Relaxed crystal structures

FeWO4 (P2/c), relaxed in HSE06:
{"group": "P2/c", "cell": {"a": 4.726, "b": 5.743, "c": 4.942, "beta": 89.38}, "sites": [["Fe", "2e", 0, 0.1688, 0.25], ["W", "2f", 0.5, 0.6798, 0.25], ["O", "4g", 0.2477, 0.1267, 0.6064], ["O", "4g", 0.2865, 0.395, 0.0665]]}

In2V2O7 (C2/m), relaxed in HSE06:
{"group": "C2/m", "cell": {"a": 6.349, "b": 9.111, "c": 5.127, "beta": 100.41}, "sites": [["In", "4g", 0, 0.3129, 0], ["V", "4i", 0.2501, 0, 0.3956], ["O", "2c", 0, 0, 0.5], ["O", "4i", 0.427, 0, 0.7233], ["O", "8j", 0.2293, 0.1656, 0.2057]]}

In2V2O7 (Fd-3m), relaxed in HSE06:
{"group": "Fd-3m", "origin": 2, "cell": {"a": 9.808}, "sites": [["In", "16d", 0.5, 0.5, 0.5], ["V", "16c", 0, 0, 0], ["O", "48f", 0.3317, 0.125, 0.125], ["O", "8b", 0.375, 0.375, 0.375]]}

Gd2ZrO5 (Cmcm), relaxed in HSE06:
{"group": "Cmcm", "cell": {"a": 4.131, "b": 11.389, "c": 10.957}, "sites": [["Gd", "8f", 0, 0.1398, 0.0673], ["Zr", "4c", 0, 0.8256, 0.25], ["O", "4c", 0, 0.2679, 0.25], ["O", "8f", 0, 0.049, 0.6193], ["O", "8f", 0, 0.2882, 0.589]]}

Gd2ZrO5 (C2/c), relaxed in HSE06:
{"group": "C2/c", "cell": {"a": 11.596, "b": 5.438, "c": 7.586, "beta": 110.4}, "sites": [["Gd", "8f", 0.1711, 0.4673, 0.3274], ["Zr", "4a", 0, 0, 0], ["O", "4e", 0, 0.1749, 0.25], ["O", "8f", 0.1328, 0.2563, 0.0209], ["O", "8f", 0.155, 0.7601, 0.1101]]}
